Relaxed structures from a DFT study of the gas-phase oxidative addition Ru(dmbd)(CO)2 + NH3 → RuH(dmbd)(NH2)(CO)2; dmbd: 2,3-dimethylbutadiene

They can include metastable forms and fragments. Learned potentials proposed many of the starting structures.

A free molecule (8 C, 13 H, 1 N, 2 O and 1 Ru atoms, singlet), relaxed in ωB97X-D3(BJ):
25
pbc="F F F"
Ru 0.916 1.086 1.016
C -0.072 -0.977 -2.473
H -0.269 -0.074 -3.056
H 0.334 -1.842 -3.007
C -0.338 -1.045 -1.16
C -0.142 -2.313 -0.367
H 0.441 -2.112 0.545
H -1.11 -2.745 -0.065
H 0.393 -3.066 -0.963
C -0.925 0.134 -0.445
C -0.594 1.424 -0.773
H -1.22 2.255 -0.443
H 0.14 1.637 -1.553
C -2.129 -0.171 0.42
H -2.895 -0.665 -0.202
H -1.887 -0.854 1.246
H -2.564 0.745 0.842
C 2.286 1.406 2.243
O 3.12 1.65 2.985
C -0.373 1.269 2.374
O -1.137 1.34 3.231
H 0.727 2.64 0.987
N 2.183 0.222 -0.193
H 3.184 0.157 -0.073
H 1.932 -0.101 -1.119

The reactants' complex (8 C, 13 H, 1 N, 2 O and 1 Ru atoms, singlet), relaxed in ωB97X-D3(BJ):
25
pbc="F F F"
Ru 0.047 0.772 0.802
C 1.796 0.841 -0.385
H 2.78 0.686 0.07
H 1.787 1.684 -1.085
C 1.073 -0.373 -0.739
C 1.71 -1.734 -0.607
H 2.505 -1.71 0.152
H 0.995 -2.521 -0.327
H 2.175 -2.026 -1.564
C -0.275 -0.172 -1.141
C -0.742 1.2 -1.168
H -1.819 1.329 -1.338
H -0.14 1.963 -1.671
C -1.224 -1.317 -1.403
H -1.03 -2.191 -0.763
H -1.143 -1.648 -2.452
H -2.267 -0.997 -1.251
C 0.938 -0.032 2.268
O 1.522 -0.529 3.126
C 0.091 2.553 1.429
O 0.219 3.659 1.711
N -1.994 0.202 1.505
H -2.136 0.419 2.485
H -2.677 0.727 0.971
H -2.189 -0.785 1.375

A free molecule (8 C, 13 H, 1 N, 2 O and 1 Ru atoms, singlet), relaxed in ωB97X-V:
25
pbc="F F F"
Ru 0.904 1.087 1.009
C -0.075 -0.97 -2.468
H -0.265 -0.058 -3.042
H 0.309 -1.838 -3.017
C -0.327 -1.047 -1.152
C -0.144 -2.33 -0.377
H 0.455 -2.155 0.531
H -1.117 -2.749 -0.068
H 0.368 -3.086 -0.992
C -0.895 0.134 -0.419
C -0.577 1.429 -0.759
H -1.222 2.254 -0.445
H 0.144 1.644 -1.553
C -2.116 -0.173 0.427
H -2.875 -0.656 -0.215
H -1.894 -0.867 1.252
H -2.556 0.742 0.849
C 2.282 1.424 2.238
O 3.116 1.677 2.977
C -0.384 1.28 2.373
O -1.142 1.358 3.235
H 0.714 2.643 0.972
N 2.179 0.219 -0.186
H 3.181 0.158 -0.058
H 1.939 -0.118 -1.111
